Relaxed crystal structures

RbInCl2F2 (P4/mmm), relaxed in r2SCAN+rVV10:
{"group": "P4/mmm", "cell": {"a": 4.176, "c": 8.232}, "sites": [["Rb", "1a", 0, 0, 0], ["In", "1d", 0.5, 0.5, 0.5], ["Cl", "2h", 0.5, 0.5, 0.2006], ["F", "2e", 0, 0.5, 0.5]]}

LiMgInF6 (P321), relaxed in r2SCAN+rVV10:
{"group": "P321", "cell": {"a": 8.808, "c": 4.566}, "sites": [["In", "1a", 0, 0, 0], ["In", "2d", "1/3", "2/3", 0.5009], ["Mg", "3e", 0.3555, 0, 0], ["Li", "3f", 0.6974, 0, 0.5], ["F", "6g", 0.2316, 0.1025, 0.2367], ["F", "6g", 0.5612, 0.7728, 0.2545], ["F", "6g", 0.8949, 0.4582, 0.2532]]}

Be2InF7 (P21), relaxed in r2SCAN+rVV10:
{"group": "P2_1", "cell": {"a": 4.928, "b": 7.98, "c": 7.324, "beta": 110.39}, "sites": [["In", "2a", 0.2088, 0.25, 0.2214], ["Be", "2a", 0.8007, 0.4784, 0.4114], ["Be", "2a", 0.5703, 0.0788, 0.9655], ["F", "2a", 0.3666, 0.0676, 0.0845], ["F", "2a", 0.7809, 0.227, 0.0397], ["F", "2a", 0.2517, 0.4158, 0.0138], ["F", "2a", 0.6285, 0.3121, 0.3988], ["F", "2a", 0.0823, 0.4373, 0.372], ["F", "2a", 0.1287, 0.0613, 0.3884], ["F", "2a", 0.3881, 0.1016, 0.7463]]}

InZrF7 (P21), relaxed in r2SCAN+rVV10:
{"group": "P2_1", "cell": {"a": 5.736, "b": 5.42, "c": 7.897, "beta": 101.65}, "sites": [["Zr", "2a", 0.1637, 0.25, 0.1932], ["In", "2a", 0.6964, 0.7595, 0.2685], ["F", "2a", 0.856, 0.1051, 0.2577], ["F", "2a", 0.3889, 0.959, 0.2718], ["F", "2a", 0.4597, 0.468, 0.27], ["F", "2a", 1.0113, 0.569, 0.2823], ["F", "2a", 0.7699, 0.7378, 0.5322], ["F", "2a", 0.6266, 0.7306, 0.0025], ["F", "2a", 0.0302, -0.0646, 0.0202]]}

BeInF5 (C2/c), relaxed in r2SCAN+rVV10:
{"group": "C2/c", "cell": {"a": 7.035, "b": 8.211, "c": 7.633, "beta": 117.4}, "sites": [["In", "4b", 0, 0.5, 0], ["Be", "4e", 0, 0.1665, 0.25], ["F", "8f", 0.1808, 0.0605, 0.4035], ["F", "8f", 0.0929, 0.2772, 0.143], ["F", "4e", 0, 0.5959, 0.25]]}

BeInF5 (P-1), relaxed in r2SCAN+rVV10:
{"group": "P-1", "cell": {"a": 5.307, "b": 5.331, "c": 7.49, "alpha": 71.19, "beta": 70.27, "gamma": 86.51}, "sites": [["Be", "2i", 0.3805, 0.0594, 0.2766], ["In", "1a", 0, 0, 0], ["In", "1g", 0, 0.5, 0.5], ["F", "2i", 0.0408, 0.3649, 0.7799], ["F", "2i", 0.2351, 0.1964, 0.4331], ["F", "2i", 0.2607, 0.1401, 0.1043], ["F", "2i", 0.3177, 0.8617, 0.8115], ["F", "2i", 0.3395, 0.7541, 0.38]]}

BeInF5 (Pnma), relaxed in r2SCAN+rVV10:
{"group": "Pnma", "cell": {"a": 7.837, "b": 6.654, "c": 6.978}, "sites": [["In", "4c", 0.1107, 0.25, 0.2702], ["Be", "4c", 0.8806, 0.25, 0.8419], ["F", "4c", 0.7096, 0.25, 0.9546], ["F", "4c", 0.0334, 0.25, 0.9841], ["F", "8d", 0.1104, 0.5604, 0.2846], ["F", "4c", 0.3557, 0.25, 0.1609]]}

ScInF6 (P2/c), relaxed in r2SCAN:
{"group": "P2/c", "cell": {"a": 5.703, "b": 5.431, "c": 7.853, "beta": 93.76}, "sites": [["In", "2a", 0, 0, 0], ["Sc", "2b", 0.5, 0.5, 0], ["F", "4g", 0.3048, 0.7972, 0.051], ["F", "4g", 0.204, 0.3035, 0.9469], ["F", "2e", 0, 0.1173, 0.25], ["F", "2f", 0.5, 0.4053, 0.25]]}

ScInF6 (P2/c), relaxed in r2SCAN+rVV10:
{"group": "P2/c", "cell": {"a": 5.673, "b": 5.177, "c": 7.662, "beta": 97.09}, "sites": [["In", "2a", 0, 0, 0], ["Sc", "2b", 0.5, 0.5, 0], ["F", "4g", 0.3223, 0.8145, 0.0669], ["F", "4g", 0.187, 0.3205, 0.9305], ["F", "2e", 0, 0.1492, 0.25], ["F", "2f", 0.5, 0.3731, 0.25]]}
